Relaxed structures from a DFT study of a Si vacancy near the interface of SiO2 on Si(001) (model 3)

They can include metastable forms and reference structures, such as a clean host or a free molecule. Learned potentials proposed many of the starting structures, and made any amorphous part.

A periodic cell (H6O69Si132, charge +1, net moment 1 μB), relaxed in r2SCAN:
207
Lattice="10.8886 0 0 0 10.8886 0 0.5359 0.1607 30.0152" pbc="T T T"
O 2.83 8.155 0.176
O 8.33 2.668 0.262
Si 4.403 4.08 0.621
Si 1.664 7.07 0.609
Si 3.939 9.29 0.64
Si 1.282 1.255 0.735
Si 9.143 9.073 0.743
Si 7.257 1.527 0.779
Si 7.457 7.342 0.767
Si 9.45 3.72 0.864
Si 2.815 5.377 1.852
Si 8.331 5.483 1.968
Si 0.094 8.181 1.971
Si 5.594 8.187 1.963
Si 2.822 10.89 1.989
Si 5.673 2.74 2.05
Si 8.311 10.808 2.119
Si 10.92 2.53 2.245
Si 4.23 1.358 3.326
Si 1.499 4.039 3.318
Si 4.223 6.72 3.251
Si 6.99 4.123 3.388
Si 9.71 6.771 3.372
Si 1.438 9.538 3.368
Si 6.865 9.54 3.44
Si 9.635 1.15 3.611
Si 2.868 8.159 4.641
Si 2.844 2.696 4.703
Si 0.139 5.4 4.733
Si 5.553 5.436 4.703
Si 8.304 8.125 4.742
Si 8.298 2.7 4.765
Si 5.54 10.913 4.77
Si 0.134 10.681 4.968
Si 4.214 4.068 6.048
Si 1.624 6.687 5.966
Si 1.487 1.34 6.104
Si 6.926 1.365 6.11
Si 9.667 4.058 6.103
Si 6.896 6.795 6.062
Si 4.18 9.521 6.075
Si 9.661 9.244 6.347
Si 8.313 5.487 7.397
Si 5.568 8.192 7.43
Si 2.861 10.906 7.448
Si 0.139 2.714 7.46
Si 5.595 2.768 7.47
Si 2.882 5.456 7.486
Si 8.306 10.862 7.483
Si 9.694 7.043 8.501
Si 4.205 1.422 8.782
Si 9.652 1.372 8.829
Si 1.484 4.105 8.795
Si 6.974 4.138 8.803
Si 4.238 6.846 8.827
Si 1.52 9.579 8.809
Si 6.875 9.585 8.821
Si 11.019 5.608 9.989
Si 8.316 8.209 10.052
Si 5.536 0.097 10.159
Si 2.866 2.77 10.163
Si 8.304 2.773 10.177
Si 5.615 5.482 10.166
Si 2.851 8.215 10.165
Si 11.025 10.898 10.165
Si 9.692 4.209 11.441
Si 1.523 1.391 11.503
Si 6.887 1.443 11.536
Si 4.252 4.123 11.523
Si 1.493 6.817 11.478
Si 6.997 6.853 11.489
Si 9.627 9.527 11.471
Si 4.195 9.634 11.517
Si 11.065 2.803 12.789
Si 10.962 8.125 12.81
Si 5.609 8.267 12.781
Si 8.225 10.885 12.792
Si 2.851 0.076 12.94
Si 2.907 5.493 12.858
Si 8.339 5.501 12.887
Si 5.568 2.811 12.977
Si 9.608 1.39 14.016
Si 1.431 9.474 14.108
Si 1.573 4.098 14.201
Si 4.294 6.934 14.166
Si 6.902 9.564 14.243
Si 6.982 4.203 14.316
Si 9.671 6.83 14.314
Si 4.209 1.443 14.371
Si 10.884 10.813 15.344
Si 8.386 2.719 15.508
Si 2.827 8.214 15.491
Si 11.11 5.423 15.568
Si 5.773 5.799 15.621
Si 8.268 8.224 15.631
Si 3.048 3.007 15.742
Si 5.586 10.932 15.665
O 1.07 0.926 16.072
Si 10.117 3.683 16.766
Si 4.229 4.664 16.843
Si 7.272 1.189 16.906
Si 1.801 6.598 16.863
Si 4.006 9.659 16.881
Si 9.412 9.801 16.878
Si 0.823 2.038 17.229
O 2.337 2.645 17.231
Si 6.916 7.161 17.243
O 3.028 5.649 17.395
O 8.355 10.947 17.41
H 3.089 10.597 17.587
O 5.028 4.047 18.116
H 9.711 4.073 18.128
O 6.758 2.033 18.202
O 1.081 7.244 18.168
O 10.019 9.042 18.198
Si 5.38 8.56 18.379
O 11.189 1.233 18.53
Si 6.316 3.44 18.872
O 7.565 4.485 18.887
O 9.56 6.485 18.92
Si 10.628 7.716 18.926
Si 7.992 6.05 19.124
O 5.996 9.843 19.221
O 4.788 7.53 19.523
Si 10.919 1.253 20.124
O 5.843 3.154 20.371
O 11.06 8.148 20.42
O 9.331 1.193 20.497
O 4.672 0.81 20.728
O 0.671 2.625 20.651
O 7.734 6.328 20.717
Si 5.658 10.422 20.707
O 0.704 10.792 20.733
O 3.259 2.975 21.001
Si 4.581 7.681 21.134
Si 4.722 2.356 21.216
O 1.598 4.98 21.393
Si 10.941 9.45 21.376
O 7.042 10.91 21.355
O 3.058 7.268 21.481
O 4.929 9.22 21.523
Si 8.601 0.256 21.615
Si 1.784 3.36 21.554
O 9.356 9.713 21.614
O 5.542 6.704 21.982
Si 7.031 6.111 22.172
Si 2.344 6.08 22.315
O 6.988 4.551 22.63
O 5.22 2.517 22.751
O 0.786 9.175 22.778
O 8.756 0.943 23.062
O 1.515 2.831 23.054
O 3.479 5.243 23.114
O 1.359 6.706 23.426
O 7.755 6.941 23.363
Si 6.211 3.49 23.591
H 1.973 3.23 23.8
Si 0.684 8.074 23.953
O 10.046 7.751 24.29
O 7.213 2.549 24.441
Si 8.088 1.188 24.503
O 5.342 4.343 24.663
Si 3.922 5.101 24.651
Si 8.609 7.203 24.712
O 7.178 10.785 24.927
O 2.75 4.186 25.317
O 4.041 6.55 25.342
O 1.398 8.635 25.272
O 9.308 1.405 25.543
O 8.76 5.805 25.54
O 7.954 8.341 25.673
O 5.436 8.806 25.729
Si 6.883 9.531 25.92
H 2.857 10.605 25.909
O 0.758 2.655 26.153
Si 4.54 7.639 26.43
Si 2.163 9.431 26.447
Si 10.157 2.207 26.647
Si 2.036 3.53 26.608
O 9.364 3.583 27.004
Si 8.974 5.161 27.008
O 3.252 8.381 27.078
O 3.118 2.574 27.336
O 5.283 4.123 27.424
O 6.929 10.145 27.432
O 5.396 6.81 27.545
O 1.626 4.73 27.605
O 1.097 9.931 27.567
O 5.388 1.417 27.758
O 7.597 5.331 27.833
O 10.174 5.977 27.765
O 10.358 1.172 27.89
Si 4.567 2.785 28.011
Si 6.015 5.418 28.095
Si 6.16 0.193 28.498
Si 0.587 5.469 28.589
Si 11.027 10.747 28.576
O 9.916 9.726 29.193
O 1.387 6.681 29.306
O 5.099 10.166 29.322
H 7.684 7.272 29.353
O 7.227 0.871 29.505
O 4.406 3.078 29.603
O 10.965 4.39 29.68
O 5.759 5.328 29.708
H 2.335 2.397 29.793
O 0.962 0.314 29.894

A periodic cell (H6O69Si132, charge +2), relaxed in r2SCAN:
207
Lattice="10.8886 0 0 0 10.8886 0 0.5359 0.1607 30.0152" pbc="T T T"
O 2.834 8.168 0.17
O 8.334 2.684 0.255
Si 4.407 4.089 0.605
Si 1.668 7.081 0.589
Si 3.945 9.303 0.623
Si 1.283 1.264 0.711
Si 9.142 9.082 0.724
Si 7.258 1.542 0.759
Si 9.453 3.742 0.841
Si 7.454 7.352 0.754
Si 2.823 5.391 1.841
Si 2.83 0.018 1.967
Si 5.679 2.753 2.04
Si 8.33 5.498 1.956
Si 0.096 8.193 1.953
Si 5.593 8.197 1.955
Si 8.31 10.82 2.1
Si 0.044 2.561 2.215
Si 4.225 6.733 3.248
Si 4.234 1.37 3.311
Si 1.506 4.058 3.306
Si 1.448 9.551 3.339
Si 6.99 4.141 3.378
Si 9.718 6.781 3.357
Si 6.861 9.558 3.422
Si 9.629 1.194 3.566
Si 2.853 8.162 4.635
Si 2.858 2.717 4.689
Si 0.144 5.411 4.722
Si 5.564 5.454 4.703
Si 8.308 8.139 4.717
Si 5.537 0.034 4.761
Si 8.296 2.717 4.755
Si 0.154 10.743 4.901
Si 4.218 4.086 6.042
Si 1.593 6.714 5.984
Si 1.49 1.37 6.088
Si 6.919 1.384 6.097
Si 9.676 4.066 6.091
Si 6.917 6.813 6.064
Si 4.185 9.512 6.06
Si 9.647 9.37 6.237
Si 8.336 5.496 7.393
Si 5.574 8.196 7.427
Si 2.861 10.909 7.414
Si 0.143 2.725 7.458
Si 5.592 2.778 7.461
Si 2.872 5.461 7.476
Si 8.299 10.884 7.474
Si 9.717 6.962 8.621
Si 4.213 1.419 8.79
Si 9.645 1.391 8.819
Si 1.496 4.096 8.8
Si 6.98 4.143 8.801
Si 4.247 6.835 8.813
Si 6.889 9.577 8.813
Si 1.616 9.687 8.96
Si 11.035 5.548 10.05
Si 8.318 8.206 10.068
Si 5.542 0.081 10.155
Si 2.872 2.761 10.166
Si 8.296 2.771 10.182
Si 5.618 5.476 10.167
Si 2.855 8.155 10.19
Si 10.968 10.908 10.197
Si 1.539 1.384 11.517
Si 6.883 1.436 11.539
Si 4.257 4.115 11.53
Si 9.68 4.177 11.479
Si 1.486 6.79 11.523
Si 6.997 6.84 11.499
Si 9.612 9.509 11.509
Si 4.193 9.637 11.524
Si 11.054 2.772 12.812
Si 10.958 8.111 12.837
Si 5.599 8.246 12.787
Si 8.208 10.878 12.807
Si 2.913 5.473 12.881
Si 8.335 5.491 12.906
Si 5.569 2.801 12.983
Si 2.845 10.947 12.956
Si 9.597 1.368 14.038
Si 1.429 9.46 14.127
Si 1.575 4.076 14.214
Si 4.293 6.918 14.184
Si 6.978 4.192 14.332
Si 9.664 6.817 14.335
Si 6.887 9.555 14.252
Si 4.211 1.435 14.379
Si 10.882 10.798 15.362
Si 8.385 2.711 15.524
Si 2.828 8.202 15.505
Si 11.106 5.404 15.578
Si 5.774 5.79 15.637
Si 8.256 8.216 15.64
Si 5.577 10.921 15.676
Si 3.047 2.992 15.756
O 1.067 0.927 16.064
Si 10.118 3.669 16.785
Si 7.266 1.181 16.918
Si 4.227 4.654 16.859
Si 1.797 6.586 16.874
Si 3.998 9.653 16.894
Si 9.406 9.791 16.894
Si 0.825 2.022 17.242
O 2.34 2.627 17.24
Si 6.911 7.153 17.258
O 3.022 5.635 17.401
O 8.349 10.939 17.414
H 3.071 10.592 17.583
O 5.025 4.037 18.127
H 9.71 4.067 18.142
O 6.75 2.026 18.206
O 1.072 7.237 18.168
O 10.006 9.025 18.206
Si 5.373 8.556 18.394
O 11.188 1.202 18.527
Si 6.314 3.431 18.887
O 7.562 4.477 18.885
O 9.559 6.47 18.922
Si 10.623 7.705 18.941
Si 7.992 6.038 19.136
O 5.989 9.841 19.224
O 4.776 7.522 19.523
Si 10.924 1.236 20.129
O 5.847 3.144 20.383
O 11.056 8.14 20.43
O 9.336 1.177 20.493
O 0.68 2.614 20.631
O 4.678 0.804 20.743
O 7.728 6.325 20.719
Si 5.659 10.413 20.719
O 0.714 10.779 20.737
O 3.263 2.97 21
Si 4.57 7.671 21.139
Si 4.722 2.35 21.231
O 1.595 4.971 21.387
Si 10.951 9.442 21.392
O 7.05 10.889 21.357
Si 1.784 3.351 21.548
O 3.046 7.262 21.479
O 4.926 9.208 21.526
Si 8.607 0.249 21.623
O 9.369 9.71 21.638
O 5.531 6.687 21.976
Si 7.022 6.105 22.175
Si 2.338 6.07 22.314
O 6.991 4.545 22.629
O 5.218 2.517 22.764
O 0.807 9.162 22.785
O 1.508 2.817 23.044
O 8.754 0.96 23.057
O 3.479 5.236 23.107
O 1.356 6.689 23.431
O 7.735 6.946 23.362
Si 6.213 3.492 23.598
H 1.968 3.21 23.792
Si 0.681 8.058 23.956
O 10.036 7.744 24.263
Si 8.09 1.194 24.502
O 7.213 2.554 24.453
Si 3.923 5.105 24.644
O 5.348 4.356 24.664
Si 8.602 7.204 24.703
O 7.184 10.787 24.917
O 2.757 4.184 25.31
O 4.034 6.556 25.335
O 1.375 8.607 25.291
O 9.31 1.407 25.544
O 8.753 5.804 25.528
O 7.96 8.343 25.671
O 5.44 8.809 25.717
Si 6.887 9.533 25.908
H 2.836 10.598 25.869
O 0.759 2.662 26.146
Si 4.541 7.646 26.418
Si 2.158 9.429 26.436
Si 10.159 2.216 26.641
Si 2.037 3.536 26.598
O 9.368 3.591 27.004
Si 8.974 5.168 26.997
O 3.259 8.395 27.072
O 3.114 2.582 27.339
O 5.284 4.129 27.421
O 6.935 10.15 27.421
O 5.397 6.818 27.536
O 1.629 4.743 27.591
O 1.11 9.942 27.571
O 5.386 1.424 27.747
O 10.173 5.994 27.748
O 7.601 5.339 27.832
O 10.365 1.185 27.891
Si 4.566 2.791 28.001
Si 6.017 5.427 28.083
Si 6.166 0.203 28.478
Si 0.588 5.487 28.564
Si 11.029 10.755 28.566
O 9.913 9.732 29.18
O 1.391 6.696 29.291
H 7.678 7.279 29.343
O 5.112 10.175 29.315
O 7.229 0.887 29.489
O 4.41 3.081 29.599
O 10.965 4.415 29.665
O 5.761 5.339 29.701
H 2.333 2.393 29.756
O 0.947 0.314 29.903

A periodic cell (H6O69Si132, net moment 2 μB), relaxed in r2SCAN:
207
Lattice="10.8886 0 0 0 10.8886 0 0.5359 0.1607 30.0152" pbc="T T T"
O 2.83 8.139 0.177
O 8.336 2.655 0.268
Si 4.404 4.074 0.647
Si 1.67 7.053 0.634
Si 3.943 9.266 0.657
Si 1.292 1.236 0.753
Si 7.258 1.519 0.795
Si 7.461 7.329 0.792
Si 9.146 9.058 0.765
Si 9.457 3.708 0.869
Si 2.823 5.362 1.876
Si 8.35 5.471 1.984
Si 0.099 8.166 1.989
Si 5.588 8.159 1.981
Si 2.83 10.866 2.005
Si 5.682 2.733 2.067
Si 8.303 10.794 2.126
Si 0.043 2.528 2.241
Si 4.237 1.342 3.34
Si 1.492 4.032 3.344
Si 4.216 6.716 3.297
Si 7.005 4.117 3.406
Si 9.729 6.748 3.401
Si 1.453 9.514 3.389
Si 6.857 9.517 3.45
Si 9.633 1.158 3.595
Si 2.861 2.683 4.707
Si 5.583 5.423 4.73
Si 2.841 8.106 4.681
Si 8.304 8.117 4.737
Si 8.299 2.686 4.777
Si 0.181 5.395 4.758
Si 5.537 10.891 4.785
Si 0.135 10.708 4.93
Si 1.498 1.324 6.106
Si 6.935 1.339 6.129
Si 4.245 4.037 6.064
Si 9.685 4.046 6.103
Si 1.511 6.764 6.132
Si 6.938 6.791 6.106
Si 4.169 9.487 6.08
Si 9.65 9.298 6.294
Si 2.923 5.417 7.422
Si 8.298 5.398 7.416
Si 5.57 8.173 7.446
Si 0.15 2.699 7.462
Si 5.575 2.706 7.458
Si 2.816 10.835 7.458
Si 8.31 10.851 7.477
Si 10.99 7.834 7.736
Si 4.159 1.379 8.771
Si 9.657 1.359 8.83
Si 1.487 4.137 8.758
Si 6.939 4.092 8.798
Si 4.223 6.819 8.823
Si 1.446 9.467 8.82
Si 6.893 9.559 8.821
Si 10.999 5.729 9.842
Si 8.27 8.19 10.132
Si 5.537 0.094 10.156
Si 2.843 2.773 10.155
Si 8.305 2.77 10.168
Si 5.605 5.468 10.163
Si 2.881 8.223 10.186
Si 11.02 10.88 10.174
Si 9.69 4.285 11.352
Si 1.472 6.826 11.443
Si 1.499 1.396 11.493
Si 6.884 1.447 11.532
Si 4.234 4.118 11.516
Si 6.951 6.851 11.517
Si 9.609 9.526 11.487
Si 4.202 9.642 11.527
Si 11.042 2.845 12.737
Si 2.878 5.493 12.839
Si 10.956 8.125 12.806
Si 5.579 8.269 12.81
Si 8.212 10.895 12.804
Si 2.838 0.087 12.934
Si 8.331 5.502 12.87
Si 5.555 2.811 12.971
Si 9.597 1.431 13.996
Si 1.416 9.485 14.101
Si 1.549 4.101 14.182
Si 4.251 6.941 14.172
Si 6.973 4.207 14.303
Si 9.661 6.828 14.305
Si 6.89 9.565 14.251
Si 4.196 1.446 14.368
Si 10.865 10.836 15.319
Si 8.367 2.729 15.509
Si 2.795 8.226 15.504
Si 11.097 5.425 15.563
Si 5.752 5.801 15.606
Si 8.259 8.221 15.629
Si 3.027 3.012 15.727
Si 5.57 10.936 15.67
O 1.055 0.918 16.086
Si 10.101 3.689 16.765
Si 4.215 4.663 16.829
Si 7.261 1.19 16.902
Si 1.787 6.595 16.863
Si 3.99 9.664 16.888
Si 9.401 9.806 16.859
Si 0.807 2.045 17.225
O 2.319 2.655 17.223
Si 6.895 7.162 17.233
O 3.021 5.652 17.393
O 8.343 10.946 17.41
H 3.084 10.601 17.61
O 5.011 4.036 18.105
H 9.71 4.078 18.133
O 6.754 2.03 18.209
O 1.069 7.222 18.182
O 10.032 9.054 18.179
Si 5.369 8.561 18.377
O 11.181 1.252 18.54
Si 6.302 3.439 18.862
O 7.546 4.489 18.886
O 9.534 6.502 18.915
Si 10.614 7.722 18.914
Si 7.967 6.057 19.115
O 5.991 9.839 19.228
O 4.785 7.532 19.532
Si 10.905 1.261 20.129
O 5.826 3.16 20.366
O 11.042 8.153 20.413
O 9.318 1.201 20.506
O 4.661 0.811 20.726
O 0.656 2.627 20.673
O 7.72 6.327 20.716
Si 5.648 10.424 20.708
O 0.688 10.796 20.737
O 3.247 2.974 21.01
Si 4.578 7.683 21.139
Si 4.713 2.358 21.213
O 1.591 4.981 21.407
Si 10.924 9.451 21.371
O 7.028 10.92 21.363
O 3.056 7.268 21.489
O 4.92 9.225 21.531
Si 8.589 0.259 21.619
Si 1.776 3.361 21.568
O 9.338 9.713 21.608
O 5.539 6.712 21.996
Si 7.027 6.111 22.173
Si 2.341 6.082 22.325
O 6.981 4.551 22.632
O 5.217 2.515 22.747
O 0.768 9.172 22.773
O 8.752 0.933 23.071
O 1.515 2.833 23.07
O 3.475 5.243 23.123
O 1.356 6.711 23.432
O 7.763 6.935 23.363
Si 6.206 3.486 23.591
H 1.971 3.237 23.816
Si 0.679 8.08 23.956
O 10.044 7.752 24.303
O 7.209 2.544 24.438
Si 8.084 1.183 24.512
O 5.337 4.335 24.665
Si 3.917 5.094 24.66
Si 8.607 7.199 24.72
O 7.172 10.781 24.935
O 2.746 4.173 25.319
O 1.405 8.652 25.262
O 4.039 6.542 25.35
O 9.306 1.405 25.548
O 8.759 5.801 25.544
O 7.947 8.339 25.674
O 5.429 8.799 25.74
Si 6.875 9.528 25.933
H 2.865 10.603 25.938
O 0.757 2.648 26.166
Si 4.536 7.629 26.444
Si 2.16 9.429 26.461
Si 2.035 3.527 26.621
Si 10.155 2.2 26.661
O 9.362 3.579 27.005
Si 8.976 5.159 27.017
O 3.242 8.367 27.082
O 3.119 2.575 27.346
O 5.287 4.112 27.431
O 6.926 10.143 27.439
O 1.625 4.738 27.599
O 5.394 6.798 27.551
O 1.082 9.919 27.567
O 5.376 1.402 27.767
O 7.596 5.327 27.833
O 10.178 5.978 27.762
O 10.352 1.158 27.895
Si 4.569 2.777 28.029
Si 6.015 5.407 28.112
Si 6.155 0.185 28.517
Si 0.587 5.466 28.598
Si 11.022 10.735 28.593
O 9.915 9.713 29.207
O 1.389 6.667 29.323
O 5.104 10.145 29.333
H 7.698 7.256 29.376
O 7.223 0.875 29.508
O 4.414 3.073 29.615
O 10.954 4.369 29.661
O 5.762 5.317 29.719
H 2.358 2.363 29.804
O 0.97 0.304 29.894

A periodic cell (H6O69Si132, charge -1, net moment 1 μB), relaxed in r2SCAN:
207
Lattice="10.8886 0 0 0 10.8886 0 0.5359 0.1607 30.0152" pbc="T T T"
O 2.784 8.23 0.177
O 8.292 2.744 0.272
Si 1.632 7.138 0.645
Si 4.382 4.147 0.676
Si 3.905 9.352 0.662
Si 1.264 1.337 0.76
Si 7.225 1.602 0.814
Si 7.425 7.435 0.816
Si 9.122 9.159 0.799
Si 9.403 3.816 0.869
Si 2.794 5.453 1.896
Si 2.804 0.075 2.007
Si 8.3 5.569 2.006
Si 0.067 8.248 2.013
Si 5.54 8.254 1.997
Si 5.657 2.816 2.1
Si 8.279 0.018 2.16
Si 10.894 2.658 2.224
Si 4.172 6.816 3.333
Si 4.203 1.428 3.365
Si 1.449 4.135 3.373
Si 6.953 4.225 3.445
Si 9.688 6.836 3.427
Si 1.42 9.62 3.392
Si 6.822 9.605 3.453
Si 9.589 1.349 3.606
Si 2.829 2.782 4.727
Si 2.776 8.199 4.715
Si 8.256 8.209 4.75
Si 5.514 0.082 4.797
Si 0.126 5.488 4.808
Si 5.534 5.527 4.78
Si 8.265 2.855 4.856
Si 0.105 10.892 4.869
Si 1.469 1.432 6.125
Si 6.889 1.446 6.137
Si 4.172 4.144 6.112
Si 4.148 9.563 6.087
Si 9.629 4.226 6.244
Si 1.416 6.882 6.187
Si 6.919 6.865 6.158
Si 9.616 9.521 6.181
Si 2.819 0.041 7.452
Si 8.266 0.058 7.474
Si 5.54 2.793 7.476
Si 10.991 2.779 7.502
Si 2.82 5.508 7.485
Si 5.527 8.225 7.47
Si 10.869 8.16 7.644
Si 8.293 5.651 7.67
Si 4.152 1.435 8.788
Si 6.931 4.118 8.831
Si 1.424 4.176 8.843
Si 1.48 9.552 8.802
Si 6.85 9.632 8.783
Si 9.657 1.376 8.854
Si 4.219 6.826 8.854
Si 9.378 7.168 9.373
Si 5.501 0.08 10.15
Si 8.287 2.74 10.198
Si 2.817 2.78 10.179
Si 5.598 5.451 10.205
Si 10.932 5.526 10.232
Si 2.832 8.188 10.182
Si 11.031 10.872 10.186
Si 9.648 9.226 11.145
Si 7.181 6.801 11.274
Si 1.543 1.334 11.511
Si 6.905 1.351 11.527
Si 4.261 4.056 11.529
Si 4.228 9.55 11.516
Si 9.694 4.054 11.579
Si 1.545 6.74 11.551
Si 8.271 10.646 12.591
Si 5.716 8.132 12.656
Si 10.96 8.072 12.767
Si 11.082 2.653 12.862
Si 2.951 5.404 12.898
Si 8.3 5.431 12.872
Si 2.878 10.889 12.931
Si 5.584 2.728 12.965
Si 9.611 1.161 13.936
Si 4.375 6.86 14.121
Si 1.443 9.397 14.086
Si 1.581 4.02 14.224
Si 6.933 9.461 14.151
Si 6.987 4.116 14.309
Si 9.669 6.761 14.27
Si 4.221 1.376 14.363
Si 8.401 2.568 15.403
Si 2.861 8.12 15.435
Si 10.898 10.693 15.354
Si 11.1 5.37 15.553
Si 5.792 5.718 15.631
Si 8.279 8.159 15.598
Si 5.631 10.845 15.595
Si 3.065 2.937 15.753
O 1.046 0.854 16.073
Si 10.095 3.592 16.684
Si 4.23 4.607 16.848
Si 1.805 6.537 16.841
Si 4.036 9.586 16.809
Si 7.292 1.112 16.862
Si 9.408 9.719 16.872
Si 0.814 1.987 17.204
O 2.338 2.562 17.238
Si 6.932 7.108 17.233
O 3.016 5.58 17.405
O 8.363 10.876 17.42
H 3.135 10.544 17.511
H 9.594 3.938 18.027
O 6.769 1.997 18.141
O 5.022 4.01 18.148
O 1.095 7.209 18.154
O 9.983 8.963 18.219
Si 5.382 8.514 18.346
O 11.186 1.218 18.537
Si 6.329 3.383 18.848
O 7.567 4.439 18.917
O 9.59 6.396 18.939
Si 10.635 7.648 18.917
Si 8.004 6.007 19.112
O 5.975 9.801 19.217
O 4.754 7.506 19.502
Si 10.92 1.217 20.122
O 5.88 3.057 20.355
O 11.059 8.092 20.421
O 9.333 1.163 20.506
O 0.683 2.567 20.697
O 7.742 6.319 20.711
Si 5.649 10.376 20.699
O 0.697 10.743 20.719
O 4.656 0.76 20.761
O 3.279 2.959 20.988
Si 4.559 7.645 21.107
Si 4.734 2.317 21.208
O 7.036 10.869 21.349
O 1.593 4.937 21.427
Si 10.932 9.403 21.358
O 3.037 7.241 21.478
O 4.925 9.174 21.525
Si 8.595 0.22 21.611
Si 1.808 3.318 21.569
O 9.35 9.676 21.609
O 5.518 6.656 21.946
Si 7.019 6.105 22.151
Si 2.331 6.06 22.328
O 6.987 4.547 22.621
O 5.218 2.512 22.747
O 0.773 9.147 22.772
O 8.748 0.908 23.06
O 1.585 2.784 23.077
O 3.476 5.247 23.134
O 1.341 6.689 23.437
O 7.7 6.956 23.357
Si 6.206 3.491 23.582
H 2.022 3.217 23.817
Si 0.652 8.056 23.953
O 10.006 7.734 24.261
O 7.222 2.558 24.422
Si 8.098 1.2 24.502
O 5.341 4.339 24.661
Si 3.932 5.118 24.669
Si 8.561 7.218 24.704
O 7.179 10.815 24.951
O 2.752 4.227 25.347
O 4.074 6.576 25.339
O 1.336 8.623 25.286
O 9.328 1.452 25.521
O 8.697 5.822 25.532
O 7.933 8.372 25.668
O 5.42 8.852 25.76
H 2.802 10.596 25.881
Si 6.872 9.569 25.951
O 0.751 2.721 26.182
Si 4.531 7.669 26.446
Si 2.113 9.434 26.451
Si 2.031 3.592 26.648
Si 10.147 2.254 26.655
O 9.334 3.622 26.995
Si 8.954 5.204 27.01
O 3.216 8.389 27.063
O 3.11 2.635 27.372
O 5.282 4.171 27.446
O 6.922 10.197 27.453
O 1.624 4.805 27.625
O 5.386 6.852 27.563
O 1.06 9.957 27.568
O 10.177 6.042 27.698
O 5.369 1.464 27.771
O 10.338 1.206 27.881
O 7.593 5.385 27.857
Si 4.563 2.838 28.052
Si 6.009 5.464 28.136
Si 6.142 0.245 28.529
Si 0.56 5.55 28.59
Si 11.015 10.794 28.598
O 9.905 9.794 29.232
O 1.349 6.753 29.325
O 5.079 10.205 29.326
H 7.678 7.363 29.394
O 7.197 0.943 29.526
O 4.412 3.138 29.635
O 10.875 4.473 29.637
O 5.746 5.383 29.737
H 2.326 2.475 29.818
O 0.982 0.393 29.872
